Relaxed structures from a DFT study of these cases:
- an O vacancy near the interface of amorphous SiO2 on amorphous InGaZnO4
- an O vacancy with added 2 F near the interface of amorphous SiO2 on amorphous InGaZnO4

They can include metastable forms and reference structures, such as a clean host or a free molecule. Learned potentials proposed many of the starting structures, and made any amorphous part.

A periodic cell (F2Ga20In20O149Si35Zn20), relaxed in r2SCAN:
246
Lattice="11 0 0 0 11 0 0 0 26.3236" pbc="T T T"
O 4.758 10.304 0.043
Si 9.314 10.091 0.107
O 7.623 9.974 0.176
O 9.758 0.564 0.44
O 6.723 1.898 0.416
O 1.541 7.491 0.512
Zn 8.842 2.162 0.62
O 4.646 3.76 0.569
Zn 0.45 5.793 0.578
Ga 6.278 0.161 0.734
O 2.176 2.532 0.722
O 2.105 10.457 0.806
In 5.398 5.799 0.93
O 9.545 6.038 0.981
O 6.634 7.473 1.15
O 9.992 9.047 1.179
In 8.623 7.574 1.893
Ga 0.905 8.724 1.901
Zn 2.98 3.896 1.995
In 1.887 1.033 2.188
O 8.998 3.283 2.177
O 1.042 4.747 2.189
O 6.044 10.773 2.492
O 4.291 5.407 2.68
Zn 4.614 9.375 2.714
O 2.71 8.469 2.824
Ga 10.656 3.635 2.85
O 10.946 7.483 3.084
O 0.716 10.246 3.132
O 0.368 2.001 3.229
O 5.958 2.835 3.163
O 3.504 10.95 3.306
Zn 7.823 2.498 3.453
O 3.081 2.561 3.463
Zn 3.645 6.992 3.734
O 8.133 8.533 3.667
Ga 5.537 4.506 3.798
O 7.002 5.622 3.912
Zn 0.778 5.909 3.904
Zn 7.39 10.276 3.864
In 5.026 1.192 4.032
Ga 2.238 9.872 4.126
O 8.511 0.839 4.21
O 5.116 8.208 4.277
O 10.362 4.528 4.505
In 10.611 0.637 4.619
In 9.936 8.197 4.776
O 2.394 6.155 4.932
Zn 6.807 7.392 4.878
Ga 2.559 2.241 5.213
O 6.15 10.845 5.288
O 1.704 0.6 5.374
In 8.399 4.928 5.367
O 4.762 4.583 5.464
O 7.263 3.155 5.566
O 2.624 9.065 5.69
O 10.418 9.896 5.758
O 4.246 1.853 5.916
O 8.565 6.961 5.852
Zn 4.991 9.29 5.994
O 0.162 7.046 6.1
In 7.911 1.239 6.332
O 10.09 1.873 6.271
O 1.886 3.61 6.314
Ga 3.178 5.028 6.313
Zn 10.874 3.657 6.378
Ga 1.884 7.555 6.446
Ga 5.646 3.511 6.757
O 6.147 7.916 7.012
In 1.957 10.543 7.238
O 9.43 4.786 7.269
O 3.09 6.511 7.382
Ga 9.906 6.678 7.474
O 6.126 1.807 7.602
Zn 9.945 9.875 7.643
O 4.212 10.118 7.609
O 8.043 10.586 7.614
Ga 4.49 0.955 7.705
O 6.624 4.892 7.696
O 4.083 3.86 7.915
Ga 7.425 8.866 7.919
O 1.556 8.669 8.14
O 2.72 1.305 8.175
Zn 10.35 1.646 8.331
O 9.124 8.185 8.265
O 8.498 2.199 8.401
Ga 2.372 3.101 8.484
Zn 5.695 6.541 8.455
O 0.276 10.98 8.464
Ga 8.016 4.007 8.597
O 0.473 3.207 8.698
O 0.156 6.336 8.824
Ga 6.913 1.352 9.329
F 2.156 4.914 9.283
In 2.187 7.021 9.307
Ga 10.856 4.72 9.606
O 5.059 0.654 9.68
O 4.26 7.449 9.686
O 6.779 9.031 9.653
In 4.716 9.52 9.732
Zn 4.916 3.769 9.814
O 6.714 3.203 9.924
O 8.999 4.827 9.947
Zn 0.912 9.627 9.969
O 3.186 2.919 10.284
O 6.419 6.194 10.446
O 2.85 10.059 10.749
O 7.712 0.625 10.817
F 3.938 5.237 10.874
In 8.374 9.568 10.9
O 10.34 10.277 10.897
In 3.213 1.042 11.026
O 1.416 7.959 11.076
Ga 8.034 5.809 11.218
O 0.533 4.938 11.344
O 9.783 2.448 11.442
Ga 4.976 6.756 11.433
Zn 2.274 4.076 11.508
O 9.026 7.291 11.678
Ga 10.624 0.857 11.843
In 7.75 2.586 11.781
O 1.323 1.59 11.976
O 4.833 8.535 12.075
O 5.731 2.485 12.353
In 0.173 6.882 12.35
Zn 10.488 3.833 12.599
O 7.674 4.591 12.568
In 2.743 8.894 12.737
O 7.636 9.471 12.852
O 3.644 1.08 13.111
O 4.688 5.804 13.165
O 9.992 0.046 13.444
O 2.576 4.156 13.424
O 2.252 6.837 13.359
Si 5.152 1.529 13.564
Zn 8.565 7.889 13.572
Ga 5.814 9.216 13.568
O 5.992 0.137 13.686
Zn 7.979 0.194 13.743
O 10.245 5.496 13.655
O 10.461 8.364 13.719
O 1.423 10.127 13.766
In 6.05 4.206 13.911
Si 3.196 5.617 13.892
In 1.934 2.049 14.002
O 8.256 2.092 14.019
O 10.894 2.711 14.143
Si 10.889 9.862 14.165
O 6.699 7.758 14.422
O 4.121 9.204 14.529
O 5.163 2.54 14.798
Si 9.506 2.543 14.98
Si 9.789 5.444 15.206
O 8.695 6.644 15.449
O 3.434 5.626 15.494
O 9.115 4.017 15.55
O 6.403 5.295 15.557
Si 7.042 6.73 15.647
O 10.411 10.005 15.726
O 2.144 2.033 15.98
O 0.082 5.668 16.131
Si 4.083 9.692 16.091
O 9.774 1.535 16.212
O 5.411 10.593 16.286
O 2.77 10.525 16.505
O 7.933 10.764 16.474
Si 9.542 10.998 16.658
Si 3.617 5.108 17.023
Si 2.499 1.01 17.144
O 4.428 3.735 17.077
O 6.675 7.41 17.063
O 4.24 8.465 17.118
Si 6.546 0.181 17.251
O 6.349 1.78 17.41
O 2.122 4.942 17.65
Si 0.609 5.509 17.638
Si 4.996 2.521 17.949
Si 5.28 7.5 17.888
O 3.819 1.411 18.016
O 4.477 6.109 17.972
O 1.292 0.942 18.219
O 9.953 10.761 18.193
O 0.589 7.004 18.273
O 10.609 4.556 18.494
O 6.494 10.522 18.731
Si 10.945 0.719 19.052
O 10.094 2.077 19.286
O 5.75 8.071 19.341
O 5.383 3.085 19.427
O 2.618 8.117 19.601
Si 1.171 7.393 19.715
Si 10.356 3.587 19.764
Si 5.886 9.601 19.905
O 4.36 9.97 20.333
O 3.137 4.01 20.419
O 0.301 0.049 20.469
O 0.181 8.411 20.491
O 1.359 6.038 20.566
O 0.669 3.525 20.692
Si 4.717 3.848 20.668
O 9.126 4.123 20.699
O 5.277 5.36 20.87
Si 3.347 8.833 20.867
Si 1.796 4.583 21.086
Si 0.624 9.733 21.332
O 6.745 9.769 21.256
O 4.062 7.663 21.749
O 2.195 9.586 21.715
O 4.96 3.011 22.03
Si 5.031 6.411 22.075
Si 8.829 3.968 22.282
O 6.498 6.966 22.416
O 7.541 3.038 22.532
O 1.952 4.725 22.681
O 10.837 9.822 22.72
Si 6.761 10.363 22.781
O 6.081 0.83 22.863
O 8.916 8.04 22.857
Si 6.111 2.428 22.997
O 10.162 3.417 23.01
O 8.548 5.409 23.037
O 8.341 10.607 23.106
Si 7.863 6.887 23.232
O 4.397 5.576 23.343
Si 9.446 9.48 23.418
O 6.092 9.363 23.837
Si 2.941 5.071 23.894
O 5.781 2.877 24.522
Si 10.577 3.434 24.582
O 2.367 6.356 24.717
O 0.753 2.355 24.82
O 2.985 3.708 24.784
O 7.577 6.929 24.839
O 9.71 9.433 25.002
O 3.005 0.935 25.123
O 2.832 9.094 25.077
O 10.909 4.929 25.168
O 9.145 3.162 25.336
Si 2.263 2.383 25.429
In 8.705 5.261 25.627
In 6.175 8.459 25.642
Si 2.748 7.583 25.707
Si 3.155 10.486 25.894
Si 5.949 3.213 26.095
O 4.299 7.285 26.195
O 6.88 4.553 26.312

A periodic cell (F2Ga20In20O149Si35Zn20), relaxed in r2SCAN:
246
Lattice="11 0 0 0 11 0 0 0 26.3236" pbc="T T T"
O 6.885 4.557 0.014
Si 9.325 10.094 0.121
O 4.744 10.3 0.116
O 7.632 9.985 0.183
O 6.715 1.901 0.397
O 9.768 0.562 0.482
Zn 8.831 2.156 0.639
O 4.647 3.772 0.583
Zn 0.466 5.779 0.619
O 1.554 7.477 0.558
Ga 6.286 0.168 0.755
O 2.16 2.523 0.757
O 2.083 10.44 0.835
In 5.428 5.812 0.962
O 9.565 6.019 1.046
O 6.695 7.465 1.18
O 10.005 9.039 1.185
Ga 0.904 8.738 1.938
Zn 3.012 3.89 1.998
In 8.679 7.57 1.983
In 1.882 1.02 2.22
O 9.045 3.216 2.227
O 1.063 4.748 2.249
O 6.075 10.801 2.519
O 4.31 5.414 2.7
Zn 4.619 9.403 2.718
Ga 10.676 3.629 2.914
O 2.656 8.466 2.876
O 6.015 2.858 3.185
O 10.902 7.519 3.152
O 0.73 10.29 3.159
O 3.5 10.938 3.327
O 0.478 2.053 3.404
Zn 7.871 2.484 3.541
O 3.176 2.551 3.465
Zn 3.638 6.996 3.74
Ga 5.569 4.524 3.809
O 8.162 8.537 3.762
Zn 0.759 5.938 3.932
Zn 7.375 10.278 3.948
In 5.023 1.223 4.019
O 7.031 5.651 3.972
O 5.118 8.206 4.224
Ga 2.237 9.866 4.192
O 8.567 0.798 4.266
O 10.3 4.583 4.522
In 10.658 0.584 4.687
Zn 6.793 7.42 4.901
In 9.934 8.204 4.909
O 2.389 6.181 4.979
Ga 2.571 2.247 5.187
O 6.054 10.858 5.285
O 1.813 0.582 5.429
O 4.785 4.62 5.464
In 8.33 4.961 5.498
O 7.295 3.11 5.588
O 2.743 9.015 5.728
O 10.854 9.789 5.804
O 4.276 1.93 5.982
O 8.565 6.995 6.016
Zn 4.928 9.309 5.971
O 1.839 3.597 6.241
O 0.163 6.977 6.194
O 10.158 1.876 6.293
Zn 10.861 3.692 6.277
Ga 3.161 4.993 6.298
In 7.953 1.215 6.389
Ga 1.892 7.537 6.489
Ga 5.598 3.441 6.75
O 6.098 7.91 6.949
O 8.331 10.224 6.89
O 9.446 4.724 7.34
In 2.023 10.512 7.273
O 3.083 6.446 7.473
O 6.617 4.833 7.633
Ga 9.946 6.621 7.606
O 6.198 1.745 7.665
Ga 7.465 8.851 7.746
Zn 10.092 9.783 7.657
O 4.214 10.165 7.658
Ga 4.543 0.976 7.754
O 3.963 3.962 7.827
Zn 5.345 6.412 8.146
O 1.508 8.632 8.127
O 2.773 1.318 8.336
Zn 10.477 1.694 8.287
O 8.566 2.023 8.439
Ga 2.433 3.131 8.45
O 0.352 0.004 8.469
O 9.093 8.124 8.467
Ga 7.973 3.902 8.597
O 0.604 3.283 8.771
O 0.319 6.173 8.859
O 6.907 9.807 9.303
In 2.21 7.111 9.397
Ga 6.993 1.171 9.525
O 4.397 7.558 9.544
Ga 10.759 4.65 9.728
O 5.046 0.79 9.806
In 4.786 9.614 9.779
O 6.839 3.075 9.908
O 8.9 4.907 9.914
Zn 0.833 9.673 10.023
O 3.111 3.129 10.302
F 5.355 5.232 10.293
Zn 5.028 3.308 10.42
O 2.811 10.075 10.625
O 10.08 10.196 10.641
In 8.333 9.005 10.735
In 2.93 1.094 10.787
O 6.832 7.221 10.768
F 3.045 5.905 10.897
O 7.878 0.786 11.139
O 1.342 8.082 11.128
Ga 8.048 5.947 11.239
O 9.85 2.633 11.311
Ga 5.045 6.857 11.281
O 0.556 4.945 11.36
Ga 10.27 0.816 11.545
Zn 2.34 4.196 11.655
O 9.263 7.247 11.722
O 1.089 1.318 11.799
In 7.835 2.834 11.811
O 4.737 8.645 11.987
O 5.636 2.63 12.217
In 0.264 6.868 12.447
O 7.495 4.771 12.529
Zn 10.716 3.762 12.668
In 2.705 9.006 12.687
O 7.545 9.369 12.671
O 3.529 1.187 12.871
O 4.622 5.895 13.003
Zn 7.854 0.253 13.144
O 9.894 0.024 13.256
O 5.877 0.187 13.44
Si 5.037 1.586 13.382
O 2.513 4.355 13.497
O 2.218 7.042 13.473
Ga 5.768 9.251 13.484
Zn 8.56 7.957 13.593
O 10.282 5.438 13.655
O 10.467 8.395 13.748
O 1.343 10.255 13.808
In 1.663 1.45 13.895
O 8.197 2.105 13.884
In 5.887 4.3 13.887
Si 3.178 5.784 13.879
Si 10.766 9.928 14.107
O 10.844 2.575 14.156
O 6.662 7.889 14.488
O 4.072 9.286 14.473
O 5.126 2.542 14.655
Si 9.396 2.512 14.919
Si 9.747 5.422 15.175
O 8.665 6.652 15.347
O 9.039 4.005 15.464
O 6.358 5.363 15.505
O 3.535 5.795 15.466
Si 7.021 6.785 15.632
O 10.293 10.111 15.65
O 2.174 1.882 15.781
Si 4.074 9.699 16.061
O 9.567 1.565 16.209
O 10.991 5.651 16.158
O 5.354 10.67 16.229
O 2.74 10.449 16.567
O 7.847 10.698 16.614
Si 9.427 0.022 16.663
O 4.416 3.785 16.974
Si 3.635 5.182 16.969
O 4.323 8.452 17.042
Si 2.475 0.993 17.064
O 6.736 7.367 17.112
Si 6.455 0.217 17.264
O 6.303 1.827 17.372
O 2.127 4.989 17.559
Si 0.592 5.49 17.632
O 3.767 1.473 17.936
Si 4.947 2.577 17.883
Si 5.317 7.504 17.89
O 4.486 6.126 17.986
O 1.248 1.039 18.117
O 9.967 10.763 18.157
O 0.541 6.971 18.294
O 10.661 4.492 18.511
O 6.301 10.61 18.762
Si 10.96 0.719 19.008
O 10.084 2.043 19.33
O 5.729 8.11 19.344
O 5.307 3.141 19.368
O 2.559 8.061 19.64
Si 1.096 7.365 19.743
Si 10.377 3.551 19.794
Si 5.793 9.635 19.933
O 0.408 0.019 20.385
O 3.127 4.106 20.45
O 4.263 9.938 20.386
O 0.106 8.403 20.491
O 1.242 6.022 20.622
O 0.684 3.48 20.735
Si 4.705 3.879 20.653
O 9.146 4.111 20.715
O 5.324 5.362 20.892
Si 3.284 8.772 20.911
Si 1.762 4.59 21.134
Si 0.587 9.723 21.316
O 6.663 9.805 21.28
O 4.034 7.614 21.774
O 2.125 9.489 21.78
O 4.96 3.004 21.992
Si 5.034 6.39 22.104
Si 8.826 3.967 22.295
O 7.534 3.037 22.537
O 6.48 6.982 22.473
O 1.928 4.729 22.729
O 10.751 9.909 22.663
Si 6.693 10.373 22.817
O 6.03 0.846 22.915
O 8.903 8.057 22.874
Si 6.092 2.447 22.997
O 10.151 3.42 23.042
O 8.544 5.417 23.029
O 8.27 10.611 23.147
Si 7.867 6.888 23.251
O 4.397 5.536 23.358
Si 9.409 9.511 23.422
Si 2.942 5.051 23.928
O 6.029 9.372 23.88
O 5.765 2.931 24.515
Si 10.568 3.437 24.612
O 2.977 3.682 24.81
O 2.397 6.334 24.774
O 0.737 2.348 24.855
O 7.604 6.93 24.863
O 9.724 9.468 25
O 2.836 9.079 25.117
O 2.993 0.92 25.163
O 10.912 4.93 25.204
O 9.137 3.175 25.371
Si 2.248 2.366 25.46
In 8.717 5.276 25.68
In 6.207 8.457 25.677
Si 2.764 7.571 25.757
Si 3.15 10.471 25.935
Si 5.944 3.227 26.095
O 4.32 7.296 26.249

A periodic cell (F2Ga20In20O149Si35Zn20), relaxed in r2SCAN:
246
Lattice="11 0 0 0 11 0 0 0 26.3236" pbc="T T T"
O 6.875 4.556 0.003
Si 9.313 10.087 0.096
O 4.757 10.312 0.051
O 7.62 9.977 0.17
O 9.76 0.563 0.409
O 6.716 1.901 0.41
O 1.545 7.503 0.525
Zn 8.842 2.157 0.612
O 4.637 3.77 0.572
Zn 0.459 5.8 0.566
Ga 6.28 0.166 0.74
O 2.167 2.531 0.726
O 2.116 10.452 0.833
In 5.396 5.812 0.929
O 9.556 6.052 0.974
O 6.631 7.486 1.151
O 9.995 9.059 1.181
In 8.627 7.576 1.893
Ga 0.92 8.738 1.913
Zn 3.006 3.894 1.989
In 1.937 1.036 2.207
O 9.04 3.284 2.151
O 1.08 4.769 2.182
O 6.07 10.769 2.501
O 4.309 5.421 2.689
Zn 4.651 9.369 2.736
Ga 10.686 3.654 2.833
O 2.737 8.465 2.84
O 5.979 2.838 3.144
O 10.965 7.517 3.107
O 0.745 10.248 3.171
O 0.434 2.037 3.258
O 3.139 2.531 3.441
O 3.548 10.937 3.352
Zn 7.858 2.562 3.464
O 8.136 8.52 3.664
Ga 5.568 4.509 3.786
Zn 3.674 6.993 3.766
Zn 7.469 10.297 3.832
O 7.027 5.629 3.926
Zn 0.822 5.944 3.884
In 5.084 1.193 4.053
O 8.554 0.876 4.158
Ga 2.28 9.854 4.153
O 5.141 8.217 4.311
O 10.348 4.607 4.443
In 10.643 0.633 4.596
In 9.933 8.216 4.798
Zn 6.84 7.392 4.889
O 2.416 6.171 4.973
Ga 2.574 2.201 5.178
O 6.257 10.857 5.303
O 1.726 0.556 5.408
O 4.781 4.56 5.441
In 8.38 4.941 5.443
O 7.321 3.129 5.509
O 2.621 9.042 5.723
O 10.077 9.991 5.766
O 4.245 1.813 5.944
O 8.592 6.965 5.888
Zn 5.099 9.296 6.014
O 0.19 7.139 6.129
O 10.165 1.933 6.198
O 1.869 3.583 6.194
Zn 10.916 3.73 6.192
In 7.984 1.21 6.294
Ga 3.177 4.976 6.305
Ga 1.925 7.538 6.514
Ga 5.646 3.483 6.744
O 6.196 7.889 7.041
O 9.567 4.789 7.271
In 2.092 10.537 7.281
O 3.028 6.411 7.476
Ga 9.993 6.679 7.5
O 6.202 1.826 7.555
O 6.698 4.843 7.601
O 4.271 10.105 7.593
Ga 4.617 0.916 7.748
Zn 9.952 9.956 7.708
O 4.02 3.966 7.822
O 7.919 10.648 7.853
Ga 7.46 8.801 8.009
Zn 10.559 1.79 8.198
O 1.629 8.675 8.204
O 8.658 2.178 8.316
O 9.217 8.214 8.27
O 0.358 0.056 8.369
O 2.865 1.289 8.365
Zn 5.617 6.399 8.402
Ga 2.563 3.1 8.545
Ga 8.007 3.924 8.598
O 0.729 3.306 8.832
O 0.346 6.239 8.794
Ga 7.15 1.131 9.207
In 2.261 7.026 9.405
Ga 10.761 4.721 9.611
O 5.218 0.571 9.656
O 4.381 7.448 9.664
O 6.854 8.799 9.761
In 4.816 9.49 9.835
O 6.866 2.989 9.854
O 8.917 4.95 9.852
Zn 1.001 9.649 9.945
O 3.358 3.107 10.337
Zn 5.212 3.744 10.441
O 6.08 5.598 10.405
O 2.892 10.104 10.708
O 7.829 0.487 10.813
F 3.094 5.62 10.778
O 10.398 10.283 10.774
In 3.243 1.096 10.891
In 8.491 9.414 10.946
O 1.42 8.026 11.113
Ga 7.877 5.804 11.236
O 9.797 2.487 11.309
O 0.44 4.936 11.321
Ga 4.955 6.717 11.463
Zn 2.088 3.937 11.555
O 9.059 7.254 11.566
Ga 10.624 0.887 11.681
In 7.772 2.425 11.735
O 1.328 1.671 11.821
O 4.739 8.531 12.083
O 5.673 2.534 12.177
In 0.161 6.886 12.317
O 7.793 4.431 12.504
F 6.705 6.85 12.477
Zn 10.298 3.887 12.574
In 2.689 8.909 12.756
O 7.612 9.422 12.854
O 3.602 1.171 13.012
O 4.493 5.581 12.982
O 9.961 0.087 13.285
Si 5.117 1.589 13.441
O 2.169 6.828 13.393
O 5.941 0.181 13.521
O 2.368 4.099 13.459
O 10.202 5.542 13.643
Zn 8.511 7.848 13.567
O 10.428 8.423 13.623
Ga 5.764 9.239 13.557
Zn 7.942 0.142 13.684
O 1.378 10.239 13.725
In 6.119 4.284 13.836
In 1.825 1.956 13.94
Si 3.061 5.539 13.852
O 8.192 2.037 13.973
O 10.804 2.711 14.077
Si 10.83 9.925 14.065
O 4.038 9.271 14.503
O 5.238 2.607 14.662
O 6.64 8.152 14.8
Si 9.425 2.545 14.925
Si 9.706 5.46 15.172
O 8.991 4.034 15.45
O 6.264 5.495 15.404
O 3.391 5.598 15.438
O 8.616 6.686 15.352
O 10.312 10.075 15.614
Si 6.98 6.866 15.704
O 2.139 1.933 15.905
O 10.96 5.654 16.147
Si 4.071 9.7 16.079
O 9.701 1.582 16.189
O 5.338 10.698 16.219
O 7.872 10.789 16.463
Si 9.477 0.033 16.609
O 2.74 10.451 16.596
O 4.418 3.745 17.027
Si 3.566 5.098 16.971
Si 2.469 0.977 17.131
O 4.37 8.462 17.057
Si 6.481 0.203 17.223
O 6.732 7.224 17.26
O 6.314 1.801 17.417
O 2.062 4.888 17.576
Si 0.559 5.479 17.624
Si 4.954 2.541 17.936
Si 5.272 7.451 17.932
O 3.774 1.437 17.999
O 4.366 6.117 17.958
O 9.933 10.764 18.126
O 1.251 0.98 18.197
O 0.583 6.973 18.259
O 10.572 4.535 18.501
O 6.401 10.495 18.683
Si 10.906 0.713 19.017
O 10.045 2.059 19.288
O 5.335 3.112 19.411
O 5.663 8.061 19.393
O 2.59 8.11 19.598
Si 1.151 7.37 19.704
Si 10.317 3.566 19.769
Si 5.821 9.609 19.899
O 4.303 9.989 20.343
O 0.257 0.013 20.42
O 3.092 3.974 20.438
O 0.145 8.378 20.475
O 1.341 6.017 20.557
O 0.627 3.507 20.702
Si 4.677 3.854 20.667
O 9.089 4.109 20.703
O 5.208 5.378 20.856
Si 3.304 8.835 20.869
Si 1.756 4.564 21.097
O 6.698 9.803 21.238
Si 0.574 9.713 21.305
O 2.139 9.577 21.708
O 4.02 7.678 21.768
O 4.956 3.023 22.025
Si 4.987 6.419 22.072
Si 8.808 3.959 22.289
O 6.463 6.952 22.412
O 7.531 3.017 22.546
O 1.91 4.725 22.692
O 10.782 9.82 22.688
O 8.874 8.033 22.848
Si 6.718 10.365 22.777
O 6.04 0.832 22.886
Si 6.09 2.431 23.005
O 10.149 3.421 23.01
O 8.518 5.402 23.038
O 8.297 10.6 23.11
Si 7.827 6.877 23.229
O 4.361 5.576 23.338
Si 9.405 9.472 23.408
O 6.053 9.351 23.823
Si 2.909 5.072 23.898
O 5.761 2.896 24.526
Si 10.564 3.436 24.581
O 2.346 6.358 24.73
O 0.737 2.353 24.823
O 2.964 3.708 24.787
O 7.551 6.922 24.837
O 9.691 9.416 24.991
O 2.989 0.933 25.133
O 2.822 9.101 25.086
O 10.902 4.929 25.168
O 9.13 3.169 25.331
Si 2.246 2.381 25.434
In 8.698 5.265 25.632
In 6.168 8.467 25.639
Si 2.743 7.588 25.712
Si 3.154 10.488 25.906
Si 5.941 3.22 26.1
O 4.296 7.289 26.188

A periodic cell (F2Ga20In20O149Si35Zn20, charge +1, net moment 1 μB), relaxed in r2SCAN:
246
Lattice="11 0 0 0 11 0 0 0 26.3236" pbc="T T T"
O 6.876 4.549 0.016
Si 9.317 10.094 0.114
O 4.736 10.294 0.114
O 7.623 9.966 0.188
O 6.714 1.897 0.424
O 9.753 0.563 0.471
O 1.549 7.489 0.534
Zn 8.84 2.165 0.626
O 4.638 3.763 0.59
Zn 0.456 5.796 0.572
Ga 6.285 0.16 0.742
O 2.165 2.516 0.749
In 5.395 5.807 0.923
O 2.083 10.423 0.852
O 9.55 6.05 0.986
O 6.604 7.499 1.18
O 10.005 9.055 1.192
In 8.611 7.585 1.874
Ga 0.931 8.751 1.891
Zn 3.022 3.884 1.987
In 1.94 1.027 2.223
O 9.068 3.286 2.177
O 1.096 4.765 2.194
O 6.092 10.779 2.514
O 4.328 5.419 2.704
Zn 4.673 9.364 2.7
O 2.773 8.459 2.832
Ga 10.714 3.648 2.855
O 0.015 7.522 3.115
O 6.007 2.843 3.169
O 0.761 10.24 3.2
O 0.468 2.041 3.307
O 3.559 10.938 3.351
O 3.16 2.545 3.469
Zn 7.884 2.557 3.473
O 8.161 8.517 3.669
Ga 5.585 4.515 3.791
Zn 3.702 6.995 3.764
Zn 7.495 10.296 3.826
Zn 0.861 5.945 3.87
In 5.101 1.188 4.042
O 7.047 5.627 3.958
Ga 2.312 9.822 4.14
O 8.587 0.873 4.177
O 5.165 8.226 4.31
O 10.404 4.591 4.487
In 10.675 0.624 4.62
In 9.967 8.216 4.785
Zn 6.867 7.4 4.883
O 2.447 6.163 4.989
Ga 2.607 2.2 5.199
O 6.287 10.863 5.307
O 1.749 0.568 5.437
In 8.423 4.946 5.445
O 7.366 3.126 5.528
O 4.804 4.553 5.463
O 2.65 9.036 5.727
O 10.089 9.985 5.782
O 4.288 1.825 5.948
O 8.63 6.972 5.904
Zn 5.114 9.306 5.998
O 0.212 7.148 6.141
O 10.192 1.925 6.243
Zn 10.956 3.727 6.238
In 7.998 1.185 6.288
O 1.949 3.562 6.323
Ga 3.226 4.995 6.32
Ga 1.949 7.529 6.513
Ga 5.718 3.479 6.721
O 6.225 7.907 7.035
O 9.585 4.79 7.296
In 2.124 10.532 7.281
O 6.237 1.818 7.549
O 3.04 6.398 7.501
Ga 9.999 6.697 7.497
O 6.734 4.853 7.593
O 4.304 10.111 7.591
Ga 4.638 0.925 7.728
Zn 9.985 9.941 7.712
O 4.129 3.946 7.934
O 7.952 10.668 7.87
Ga 7.474 8.835 8.006
Zn 10.56 1.769 8.232
O 1.634 8.687 8.202
O 2.885 1.289 8.334
O 9.223 8.224 8.305
O 0.384 0.048 8.395
O 8.678 2.185 8.362
Zn 5.662 6.486 8.391
Ga 2.534 3.089 8.476
Ga 8.043 3.944 8.587
O 0.706 3.306 8.829
O 0.345 6.256 8.806
Ga 7.148 1.16 9.202
In 2.244 7.056 9.415
Ga 10.763 4.733 9.612
O 5.246 0.588 9.657
O 4.352 7.497 9.66
O 6.832 3.022 9.834
O 6.85 8.829 9.751
In 4.804 9.52 9.841
Zn 5.116 3.887 9.92
O 8.92 4.947 9.88
Zn 1.005 9.698 9.95
O 3.323 3.123 10.297
O 6.061 5.659 10.313
O 2.88 10.158 10.697
O 7.843 0.507 10.83
F 3.107 5.648 10.768
O 10.373 10.329 10.753
In 3.287 1.143 10.921
In 8.518 9.353 10.922
O 1.383 8.072 11.117
Ga 7.84 5.823 11.212
O 9.759 2.482 11.337
O 0.448 4.939 11.322
Ga 4.921 6.733 11.435
Zn 2.12 3.963 11.549
O 9.046 7.257 11.571
Ga 10.628 0.904 11.725
In 7.718 2.516 11.732
O 1.327 1.688 11.846
O 4.701 8.559 12.085
O 5.673 2.435 12.212
In 0.148 6.888 12.332
F 6.661 6.911 12.381
O 7.708 4.486 12.503
Zn 10.345 3.873 12.58
In 2.673 8.936 12.772
O 7.59 9.439 12.805
O 3.596 1.105 13.047
O 4.467 5.624 12.98
O 9.93 0.07 13.289
O 2.139 6.844 13.39
Si 5.112 1.539 13.481
O 2.361 4.115 13.456
O 5.94 0.136 13.614
Zn 7.928 0.161 13.628
O 10.191 5.522 13.638
Zn 8.472 7.866 13.586
O 10.384 8.418 13.623
Ga 5.729 9.221 13.572
O 1.338 10.231 13.731
In 6.027 4.277 13.809
Si 3.04 5.562 13.86
In 1.838 1.974 13.958
O 8.175 2.042 13.958
O 10.791 2.682 14.07
Si 10.797 9.912 14.086
O 4.023 9.241 14.531
O 5.185 2.598 14.675
O 6.69 8.114 14.736
Si 9.409 2.53 14.925
Si 9.705 5.442 15.177
O 8.989 4.017 15.45
O 6.252 5.478 15.38
O 3.378 5.606 15.441
O 8.616 6.663 15.366
O 10.277 10.053 15.626
Si 6.979 6.835 15.696
O 2.13 1.956 15.918
O 10.963 5.637 16.145
Si 4.04 9.694 16.108
O 9.68 1.559 16.18
O 5.317 10.674 16.253
O 7.848 10.774 16.488
Si 9.45 0.019 16.628
O 2.709 10.465 16.59
O 4.406 3.738 17.02
Si 3.554 5.092 16.978
Si 2.449 0.989 17.144
O 4.318 8.453 17.085
O 6.697 7.246 17.227
Si 6.462 0.193 17.251
O 6.292 1.794 17.419
O 2.053 4.882 17.581
Si 0.548 5.468 17.634
Si 4.938 2.54 17.944
Si 5.25 7.449 17.94
O 3.755 1.438 18.01
O 4.366 6.102 17.962
O 9.921 10.759 18.138
O 1.223 0.998 18.194
O 0.568 6.961 18.269
O 10.56 4.519 18.503
O 6.385 10.498 18.714
Si 10.889 0.715 19.029
O 10.018 2.054 19.303
O 5.322 3.119 19.413
O 5.665 8.052 19.394
O 2.575 8.08 19.619
Si 1.125 7.358 19.72
Si 10.307 3.56 19.781
Si 5.806 9.597 19.919
O 0.263 0.013 20.423
O 3.088 4.001 20.442
O 4.284 9.966 20.353
O 0.124 8.379 20.477
O 1.294 6.007 20.582
O 0.625 3.488 20.702
Si 4.671 3.861 20.674
O 9.09 4.118 20.721
O 5.222 5.377 20.872
Si 3.287 8.814 20.886
Si 1.741 4.556 21.107
Si 0.561 9.71 21.311
O 6.678 9.785 21.262
O 2.123 9.557 21.724
O 4.013 7.665 21.787
O 4.945 3.023 22.03
Si 4.984 6.409 22.092
Si 8.803 3.959 22.305
O 6.454 6.951 22.45
O 7.522 3.023 22.559
O 1.899 4.7 22.705
O 10.763 9.832 22.688
Si 6.699 10.365 22.794
O 6.027 0.835 22.889
O 8.869 8.033 22.88
Si 6.08 2.433 23.008
O 10.144 3.413 23.025
O 8.517 5.398 23.071
O 8.275 10.596 23.135
Si 7.824 6.875 23.254
O 4.353 5.557 23.351
Si 9.397 9.48 23.423
Si 2.902 5.051 23.906
O 6.021 9.369 23.852
O 5.752 2.891 24.536
Si 10.561 3.421 24.593
O 2.337 6.339 24.737
O 0.729 2.335 24.848
O 2.957 3.692 24.808
O 7.549 6.923 24.866
O 9.704 9.444 25.005
O 2.821 9.088 25.101
O 2.982 0.914 25.168
O 10.9 4.913 25.188
O 9.123 3.158 25.343
Si 2.239 2.366 25.452
In 8.701 5.257 25.634
In 6.159 8.459 25.645
Si 2.741 7.569 25.713
Si 3.139 10.467 25.931
Si 5.939 3.214 26.106
O 4.295 7.273 26.185
